Relaxed structures from a DFT study of an interstitial N2 molecule in amorphous In-Ga oxide (In:Ga = 1:1)

They can include metastable forms and reference structures, such as a clean host or a free molecule. Learned potentials proposed many of the starting structures, and made any amorphous part.

A periodic cell (Ga36In36N2O108), relaxed in r2SCAN:
182
Lattice="13.2056 0 0 0 13.2056 0 0 0 13.2056" pbc="T T T"
O 12.197 3.338 0.018
Ga 1.885 6.51 0.102
In 10.379 4.558 0.522
In 1.025 3.274 0.59
O 7.17 3.281 0.615
O 6.346 8.509 0.557
Ga 12.485 8.971 0.598
O 4.484 3.242 0.849
O 9.169 6.427 0.856
Ga 5.938 4.586 0.977
Ga 2.392 9.436 1.035
In 6.503 12.799 0.963
O 9.616 2.422 1.053
O 2.888 7.679 1.072
O 1.798 5.114 1.338
N 12.244 5.985 1.299
O 11.84 11.079 1.345
O 1.7 11.901 1.4
O 4.497 0.146 1.493
In 11.37 1.511 1.663
O 9.212 9.339 1.73
O 0.667 9.473 1.71
Ga 7.39 9.571 1.658
O 2.147 1.876 1.847
O 7.685 11.363 1.828
O 5.05 5.949 1.853
Ga 3.991 1.887 2.01
Ga 9.904 7.678 2.012
In 4.815 8.037 1.986
O 11.664 8.258 2.102
N 12.821 5.714 2.189
O 3.759 9.947 2.152
In 9.766 11.294 2.342
In 8.033 2.573 2.439
O 12.95 2.78 2.438
Ga 0.179 11.546 2.404
O 10.342 4.58 2.633
O 10.148 0.099 2.657
O 6.907 0.863 2.673
In 3.597 11.902 2.685
O 12.886 0.097 2.906
O 6.867 4.495 2.873
Ga 0.894 1.478 3.146
O 6.473 8.927 3.11
In 2.304 5.823 3.325
Ga 12.953 8.712 3.427
Ga 5.398 5.54 3.64
O 9.373 7.159 3.667
O 4.436 1.837 3.829
In 11.999 4.114 3.842
O 3.954 7.177 3.783
In 8.652 5.186 3.854
O 0.917 7.391 3.879
O 3.863 4.536 4.037
O 0.169 10.532 4.005
Ga 5.893 0.674 4.189
O 2.211 12.395 4.172
O 8.627 3.087 4.369
O 4.998 12.225 4.351
In 11.177 0.057 4.484
O 10.365 11.125 4.482
O 0.815 4.713 4.6
O 11.468 2.242 4.658
O 6.593 6.56 4.696
Ga 7.051 8.369 4.731
O 1.494 1.814 4.827
O 11.765 8.646 4.938
O 11.518 5.685 5.177
Ga 4.224 3.195 5.279
Ga 10.125 7.631 5.313
O 7.534 11.682 5.286
Ga 2.646 0.501 5.443
Ga 9.822 2.39 5.522
O 8.636 8.919 5.475
Ga 1.501 11.101 5.454
In 3.919 8.114 5.596
Ga 11.954 10.481 5.631
Ga 5.781 11.12 5.641
In 0.15 6.594 5.694
O 9.554 0.585 5.767
O 6.62 1.155 5.805
O 5.869 3.829 5.84
O 5.727 9.256 5.761
O 12.497 12.401 5.786
O 8.869 5.63 5.864
O 2.824 9.859 5.931
Ga 9.061 10.677 5.851
In 0.999 3.391 6.202
O 3.777 1.603 6.356
O 2.263 6.911 6.351
Ga 7.951 0.041 6.478
In 6.894 5.669 6.643
O 0.314 10.314 6.718
O 3.031 3.954 6.767
O 2.089 12.495 6.758
O 4.86 6.606 6.977
Ga 6.674 2.692 7.117
In 10.578 5.163 7.059
O 10.496 7.353 7.07
O 10.639 10.372 7.054
O 10.161 3.098 7.154
Ga 3.271 5.72 7.389
O 5.42 11.665 7.386
O 0.304 1.949 7.499
O 13.006 4.764 7.508
O 0.039 7.677 7.514
O 8.543 11.711 7.535
In 1.697 8.972 7.608
In 13.019 13.157 7.639
O 7.809 1.296 8.037
O 7.416 4.205 8.038
O 7.39 7.24 8
Ga 3.511 2.305 8.111
In 3.507 12.003 8.246
O 10.995 0.059 8.414
O 5.284 2.7 8.427
In 11.464 8.632 8.385
O 3.546 8.709 8.576
Ga 10.232 11.595 8.56
In 5.502 7.942 8.65
In 9.762 1.801 8.799
In 6.961 11.25 8.888
O 10.122 5.707 8.995
In 0.486 6.215 9.017
In 13.051 3.213 9.136
O 2.55 5.773 9.057
Ga 8.802 7.028 9.129
O 3.568 0.673 9.156
O 2.229 2.923 9.316
O 0.888 12.467 9.29
O 9.678 8.57 9.516
O 1.179 9.6 9.646
O 11.557 10.559 9.588
O 6.337 9.522 9.742
In 6.072 1.414 9.83
O 11.003 3.269 9.798
In 6.587 4.629 9.946
O 5.404 6.287 9.879
O 12.432 7.521 9.969
Ga 0.089 11.007 10.081
O 3.786 11.171 10.099
O 8.921 11.435 10.054
O 6.346 12.664 10.225
In 1.812 1.048 10.425
O 13.066 1.614 10.488
O 0.518 4.718 10.479
O 7.339 2.843 10.582
Ga 2.431 4.444 10.558
Ga 10.093 4.87 10.612
In 3.021 9.3 10.593
O 8.272 5.952 10.691
O 9.665 1.063 10.886
O 4.39 4.165 10.996
In 9.841 9.737 11.207
Ga 4.582 6.271 11.534
In 4.543 12.534 11.483
Ga 8.918 12.678 11.459
In 11.442 2.137 11.649
O 4.479 8.202 11.594
O 5.005 1.369 11.713
Ga 12.108 7.203 11.694
O 2.747 5.981 11.802
O 11.003 5.813 11.943
In 6.108 9.538 11.861
O 13.182 11.413 11.95
O 9.673 3.681 11.973
O 8.122 8.885 11.975
O 2.547 13.111 11.986
O 2.226 2.933 12.076
Ga 4.1 2.849 12.264
In 8.215 2.287 12.376
O 11.365 8.823 12.375
O 10.028 11.513 12.43
O 2.418 10.118 12.532
O 6.081 5.695 12.587
In 7.813 6.921 12.561
O 7.802 0.264 12.694
O 5.606 11.341 12.807
Ga 1.64 11.779 12.758
O 0.322 7.473 12.905
Ga 11.704 12.008 12.92
O 11.882 0.582 13.086

A periodic cell (Ga36In36N2O108), relaxed in HSE06:
182
Lattice="13.2056 0 0 0 13.2056 0 0 0 13.2056" pbc="T T T"
O 12.215 3.336 0.022
Ga 1.903 6.515 0.118
In 10.388 4.55 0.52
In 1.036 3.302 0.608
O 7.235 3.361 0.621
O 6.337 8.541 0.561
Ga 12.506 8.918 0.589
O 4.538 3.225 0.843
O 9.19 6.441 0.853
In 6.509 12.8 0.937
Ga 5.947 4.606 0.976
O 2.919 7.71 1.03
Ga 2.398 9.458 1.02
O 9.625 2.415 1.057
N 12.266 5.969 1.294
O 1.8 5.14 1.373
O 11.837 11.091 1.353
O 1.697 11.885 1.385
O 4.51 0.145 1.503
In 11.378 1.5 1.645
O 0.671 9.453 1.698
Ga 7.389 9.579 1.668
O 9.205 9.335 1.784
O 7.702 11.371 1.788
O 2.16 1.905 1.86
O 5.088 5.962 1.879
Ga 4.005 1.89 2.01
Ga 9.909 7.674 2.033
In 4.808 8.044 1.995
O 11.671 8.246 2.099
O 3.767 9.967 2.131
N 12.799 5.717 2.206
In 9.772 11.294 2.348
In 8.038 2.583 2.434
O 12.942 2.763 2.433
Ga 0.181 11.542 2.398
O 10.178 0.089 2.642
O 6.913 0.878 2.643
O 10.368 4.58 2.624
In 3.608 11.905 2.682
O 12.905 0.092 2.901
O 6.898 4.507 2.909
Ga 0.898 1.478 3.141
O 6.469 8.921 3.105
In 2.296 5.814 3.371
Ga 12.957 8.707 3.435
Ga 5.421 5.532 3.653
O 9.412 7.132 3.693
O 4.472 1.861 3.818
O 3.907 7.199 3.771
In 12 4.074 3.851
In 8.69 5.163 3.869
O 0.865 7.353 3.92
O 0.188 10.526 3.991
O 3.881 4.556 4.073
Ga 5.913 0.683 4.175
O 2.239 12.37 4.176
O 8.685 3.066 4.334
O 5.023 12.232 4.326
In 11.179 0.059 4.469
O 10.355 11.145 4.476
O 0.827 4.67 4.594
O 11.484 2.216 4.673
O 6.538 6.588 4.738
Ga 7.014 8.379 4.739
O 1.48 1.787 4.83
O 11.73 8.703 4.909
O 11.534 5.58 5.227
Ga 4.243 3.186 5.285
Ga 10.118 7.748 5.296
O 7.537 11.7 5.286
O 8.609 8.954 5.448
Ga 1.514 11.071 5.443
Ga 2.627 0.48 5.454
Ga 9.839 2.374 5.526
In 3.908 8.086 5.602
Ga 11.949 10.501 5.637
Ga 5.789 11.131 5.62
In 0.151 6.51 5.731
O 5.692 9.274 5.734
O 9.562 0.575 5.762
O 6.628 1.157 5.8
Ga 9.057 10.707 5.841
O 12.475 12.404 5.784
O 5.874 3.819 5.869
O 8.785 5.558 5.876
O 2.799 9.808 5.932
In 1.029 3.37 6.208
O 3.756 1.599 6.34
O 2.257 6.87 6.353
Ga 7.957 0.057 6.482
In 6.85 5.673 6.673
O 0.309 10.311 6.699
O 3.046 3.937 6.785
O 2.108 12.452 6.751
In 10.479 5.174 7.038
O 4.839 6.616 7.005
O 10.485 7.351 7.02
O 10.618 10.373 7.044
Ga 6.672 2.692 7.149
O 10.155 3.099 7.153
Ga 3.263 5.704 7.404
O 5.436 11.65 7.368
O 0.313 1.944 7.511
O 13.122 4.762 7.509
O 0.03 7.668 7.504
O 8.528 11.719 7.539
In 1.673 8.972 7.606
In 12.98 13.171 7.623
O 7.84 1.324 8.032
O 7.363 7.25 8.023
Ga 3.505 2.287 8.114
O 7.346 4.226 8.089
In 3.552 11.996 8.209
O 10.976 0.048 8.408
O 5.281 2.62 8.433
In 11.439 8.59 8.382
O 3.522 8.709 8.578
Ga 10.217 11.583 8.558
In 5.475 7.951 8.678
In 9.792 1.802 8.795
In 6.96 11.253 8.886
O 10.077 5.707 8.982
In 0.522 6.218 9.011
O 3.49 0.644 9.109
In 13.082 3.232 9.137
O 2.571 5.776 9.079
Ga 8.755 7.021 9.17
O 2.246 2.913 9.343
O 0.795 12.468 9.274
O 9.675 8.544 9.53
O 1.163 9.599 9.64
O 11.529 10.529 9.572
O 6.317 9.544 9.743
O 11.024 3.279 9.785
In 6.109 1.434 9.874
O 5.422 6.314 9.914
O 12.431 7.492 9.947
In 6.571 4.643 10.001
Ga 0.054 10.991 10.07
O 3.744 11.187 10.072
O 8.912 11.444 10.059
O 6.279 12.673 10.162
In 1.776 0.987 10.357
O 13.08 1.648 10.493
O 0.532 4.732 10.472
O 7.329 2.866 10.639
Ga 2.438 4.438 10.582
Ga 10.115 4.868 10.603
In 3.006 9.324 10.579
O 8.272 5.95 10.726
O 9.687 1.075 10.878
O 4.418 4.169 10.999
In 9.836 9.728 11.207
In 4.517 12.537 11.449
Ga 4.58 6.312 11.549
Ga 8.955 12.692 11.459
In 11.464 2.15 11.646
O 4.471 8.239 11.571
O 4.97 1.362 11.693
Ga 12.117 7.196 11.675
O 2.766 5.977 11.825
O 11.013 5.81 11.936
In 6.106 9.549 11.864
O 13.173 11.421 11.936
O 9.71 3.671 11.969
O 8.115 8.881 11.971
O 2.522 13.115 11.952
O 2.242 3.006 12.118
Ga 4.102 2.858 12.261
In 8.245 2.302 12.401
O 11.383 8.818 12.361
O 10.042 11.505 12.409
O 2.406 10.132 12.516
O 6.074 5.74 12.608
In 7.82 6.931 12.581
O 7.796 0.282 12.658
Ga 1.629 11.786 12.743
O 5.61 11.37 12.762
O 0.33 7.455 12.892
Ga 11.708 11.999 12.926
O 11.857 0.578 13.07
